Relaxed surfaces of MnV5Cl12 (P-3m1)

Miller indices refer to the conventional cell with roughly a = 3.6 Å, c = 34.7 Å. A slab's termination, or an adsorbate's site, needn't be the most stable one. Unless it was free, the lattice is the bulk crystal's, which may come from another functional.

A (0001) slab (24 Cl, 2 Mn and 10 V atoms), relaxed in r2SCAN+rVV10+U with the first 24 atoms held:
36
Lattice="3.6398 0 0 0 6.1793 0 0 0 46.3401" pbc="T T F"
Cl 1.82 1.213 13.056
Cl 0 4.303 13.056
V 0 0.202 14.437
V 1.82 3.292 14.437
Cl 0 2.281 15.818
Cl 1.82 5.371 15.818
Cl 1.82 1.282 18.832
Cl 0 4.372 18.832
V 0 0.272 20.213
V 1.82 3.361 20.213
Cl 0 2.35 21.594
Cl 1.82 5.44 21.594
Cl 1.82 1.352 24.608
Cl 0 4.442 24.608
V 0 0.342 25.989
V 1.82 3.431 25.989
Cl 0 2.421 27.371
Cl 1.82 5.51 27.371
Cl 1.82 1.422 30.402
Cl 0 4.512 30.402
Mn 0 0.404 31.834
Mn 1.82 3.494 31.834
Cl 0 2.476 33.266
Cl 1.82 5.566 33.266
Cl 1.82 1.144 7.27
Cl 0 4.233 7.27
V 0 0.133 8.655
V 1.82 3.223 8.655
Cl 0 2.212 10.036
Cl 1.82 5.301 10.036
Cl 1.82 1.478 36.302
Cl 0 4.568 36.302
V 0 0.468 37.683
V 1.82 3.557 37.683
Cl 0 2.546 39.068
Cl 1.82 5.636 39.068

A (1 0 -1 18) slab (96 Cl, 8 Mn and 40 V atoms), relaxed in r2SCAN+rVV10+U with the first 90 atoms held:
144
Lattice="3.6398 0 0 0 65.9448 0 0 0 31.0408" pbc="T T F"
Cl 0 10.116 12.109
Cl 1.82 21.106 12.103
Cl 1.82 65.079 12.129
V 1.82 1.629 12.206
V 0 12.61 12.185
Mn 1.82 23.621 12.226
Cl 0 32.137 12.191
Cl 1.82 43.119 12.171
V 1.82 45.613 12.247
Cl 0 54.099 12.15
V 0 56.594 12.226
Cl 1.82 4.124 12.282
Cl 0 15.105 12.261
Cl 1.82 26.137 12.349
V 0 34.632 12.268
Cl 0 37.127 12.344
Cl 1.82 48.108 12.323
Cl 0 59.088 12.302
Cl 1.82 7.491 13.739
Cl 0 18.481 13.733
V 1.82 9.986 13.815
Cl 1.82 29.513 13.821
Cl 0 40.494 13.801
Cl 1.82 51.474 13.78
Cl 0 62.455 13.76
V 0 64.949 13.836
Cl 0 1.499 13.912
Cl 1.82 12.48 13.892
Mn 0 20.997 13.856
V 1.82 32.008 13.898
V 0 42.989 13.877
V 1.82 53.969 13.856
Cl 1.82 56.464 13.933
Cl 0 23.512 13.98
Cl 1.82 34.502 13.974
Cl 0 45.483 13.953
Cl 0 4.866 15.369
V 0 7.361 15.445
Cl 1.82 15.857 15.363
Cl 1.82 37.87 15.431
Cl 0 48.85 15.41
Cl 1.82 59.83 15.39
Cl 0 9.856 15.522
Mn 1.82 18.372 15.487
Cl 0 26.888 15.451
V 0 29.383 15.528
V 1.82 40.364 15.507
V 0 51.344 15.487
V 1.82 62.325 15.466
Cl 1.82 64.819 15.542
Cl 1.82 20.887 15.61
Cl 0 31.878 15.604
Cl 1.82 42.859 15.583
Cl 0 53.839 15.563
Cl 1.82 2.242 16.999
Cl 0 13.232 16.994
Cl 1.82 46.225 17.041
Cl 0 57.206 17.02
V 1.82 4.737 17.075
Mn 0 15.748 17.117
Cl 1.82 24.264 17.082
Cl 0 35.245 17.061
V 0 37.74 17.137
V 1.82 48.72 17.117
V 0 59.7 17.096
Cl 1.82 7.231 17.152
Cl 0 18.263 17.24
V 1.82 26.759 17.158
Cl 1.82 29.253 17.234
Cl 0 40.234 17.214
Cl 1.82 51.215 17.193
Cl 0 62.195 17.172
Cl 1.82 10.608 18.624
Cl 0 65.562 18.629
V 0 2.112 18.706
Mn 1.82 13.123 18.747
Cl 0 21.639 18.712
Cl 1.82 32.62 18.691
Cl 0 43.601 18.671
V 0 46.095 18.747
Cl 1.82 54.581 18.65
V 1.82 57.076 18.726
Cl 0 4.607 18.782
V 0 24.134 18.788
V 1.82 35.115 18.768
Cl 1.82 37.61 18.844
Cl 0 48.59 18.823
Cl 1.82 59.57 18.803
Cl 1.82 15.638 18.87
Cl 0 26.629 18.865
Cl 0 51.275 7.481
Cl 1.82 48.331 8.907
Cl 1.82 4.638 9.017
Cl 0 15.621 8.997
V 1.82 50.784 8.995
Cl 0 59.594 9.036
Cl 1.82 27.037 9.131
Cl 0 37.643 9.079
Cl 0 23.786 10.443
Cl 0 1.715 10.495
V 0 4.168 10.538
Cl 1.82 12.697 10.474
V 1.82 15.149 10.517
Mn 0 26.287 10.52
Cl 0 45.731 10.541
Cl 1.82 56.675 10.514
Cl 1.82 34.719 10.557
V 1.82 37.172 10.6
V 0 48.229 10.615
V 1.82 59.13 10.558
Cl 0 50.715 10.739
Cl 0 7.864 20.223
Cl 0 51.976 20.232
Cl 1.82 62.958 20.213
Cl 1.82 19.033 20.295
Cl 1.82 40.996 20.252
V 1.82 65.443 20.338
Cl 1.82 1.999 20.414
Mn 0 10.377 20.378
V 1.82 21.519 20.42
V 0 32.579 20.435
V 1.82 43.481 20.379
V 0 54.461 20.359
Cl 0 56.962 20.434
Cl 0 12.935 20.509
Cl 1.82 24.016 20.495
Cl 0 35.033 20.48
Cl 1.82 45.981 20.455
V 0 18.964 22.039
Cl 1.82 32.113 21.957
V 0 40.924 21.996
V 1.82 51.904 21.975
V 0 62.888 21.956
Cl 0 65.341 22.046
Mn 1.82 7.698 22.051
Cl 0 21.416 22.129
Cl 0 43.377 22.087
Cl 1.82 54.358 22.066
Cl 1.82 10.199 22.153
Cl 0 6.933 23.433
Cl 1.82 40.431 23.508
Cl 0 51.41 23.488
Cl 1.82 62.394 23.469
Cl 1.82 18.469 23.552

A (0 1 -1 12) slab (72 Cl, 6 Mn and 30 V atoms), relaxed in r2SCAN+rVV10+U:
108
Lattice="3.6398 0 0 0 50.5516 0 0 0 25.8691" pbc="T T F"
Cl 0 30.598 7.14
Cl 0 22.28 7.222
Cl 0 13.88 7.272
Cl 0 5.502 7.352
Cl 0 27.249 7.392
Cl 0 47.692 7.43
Cl 0 39.358 7.47
Cl 0 18.986 7.626
Mn 1.82 28.823 7.63
Cl 0 10.589 7.692
V 1.82 12.191 7.723
V 1.82 20.589 7.664
Cl 0 2.212 7.773
V 1.82 3.814 7.804
Cl 0 36.061 7.832
Cl 0 44.4 7.842
V 1.82 37.662 7.894
V 1.82 46.002 7.877
Cl 1.82 24.543 9.322
Cl 1.82 33.037 9.303
Cl 1.82 7.776 9.44
Cl 1.82 16.154 9.362
Cl 1.82 49.959 9.523
Mn 0 31.315 9.58
Cl 1.82 41.598 9.584
V 0 14.483 9.703
V 0 22.869 9.655
V 0 6.105 9.783
V 0 39.924 9.908
V 0 48.289 9.862
Cl 1.82 21.195 10.025
Cl 1.82 29.565 9.988
Cl 1.82 12.809 10.081
Cl 1.82 4.432 10.162
Cl 1.82 46.614 10.237
Cl 1.82 38.245 10.263
Cl 0 26.781 11.433
Cl 0 10.025 11.543
Cl 0 18.402 11.47
Cl 0 1.654 11.628
Cl 0 35.351 11.572
Cl 0 43.829 11.697
V 1.82 16.727 11.791
V 1.82 25.105 11.754
Mn 1.82 33.617 11.806
V 1.82 8.352 11.868
V 1.82 42.153 12.015
V 1.82 50.532 11.952
Cl 0 15.051 12.122
Cl 0 23.428 12.077
Cl 0 31.879 12.074
Cl 0 6.676 12.202
Cl 0 40.474 12.334
Cl 0 48.855 12.282
Cl 1.82 12.252 13.644
Cl 1.82 20.624 13.58
Cl 1.82 29.007 13.555
Cl 1.82 3.879 13.728
Cl 1.82 37.602 13.818
Cl 1.82 46.056 13.798
V 0 18.946 13.905
V 0 27.327 13.871
V 0 10.576 13.976
V 0 2.204 14.061
Mn 0 35.864 14.089
V 0 44.38 14.127
Cl 1.82 17.272 14.225
Cl 1.82 25.65 14.186
Cl 1.82 8.903 14.301
Cl 1.82 34.13 14.323
Cl 1.82 0.53 14.385
Cl 1.82 42.705 14.452
Cl 0 22.859 15.633
Cl 0 31.233 15.628
Cl 0 14.494 15.687
Cl 0 6.123 15.767
Cl 0 48.296 15.843
Cl 0 39.919 15.899
V 1.82 21.183 16.002
V 1.82 29.554 15.981
V 1.82 4.451 16.146
V 1.82 12.82 16.063
V 1.82 46.623 16.218
Cl 0 19.512 16.336
Cl 0 27.879 16.303
Mn 1.82 38.17 16.312
Cl 0 11.15 16.404
Cl 0 2.78 16.489
Cl 0 36.448 16.591
Cl 0 44.95 16.557
V 0 15.108 18.046
V 0 23.463 17.994
Cl 1.82 25.065 18.034
V 0 31.815 17.997
V 0 6.742 18.124
Cl 1.82 16.711 18.08
Cl 1.82 33.416 18.061
Cl 1.82 8.345 18.155
V 0 48.91 18.202
Cl 1.82 50.512 18.235
Mn 0 40.667 18.255
Cl 1.82 21.772 18.436
Cl 1.82 30.119 18.42
Cl 1.82 13.419 18.495
Cl 1.82 42.242 18.489
Cl 1.82 5.054 18.577
Cl 1.82 47.22 18.649
Cl 1.82 38.894 18.749
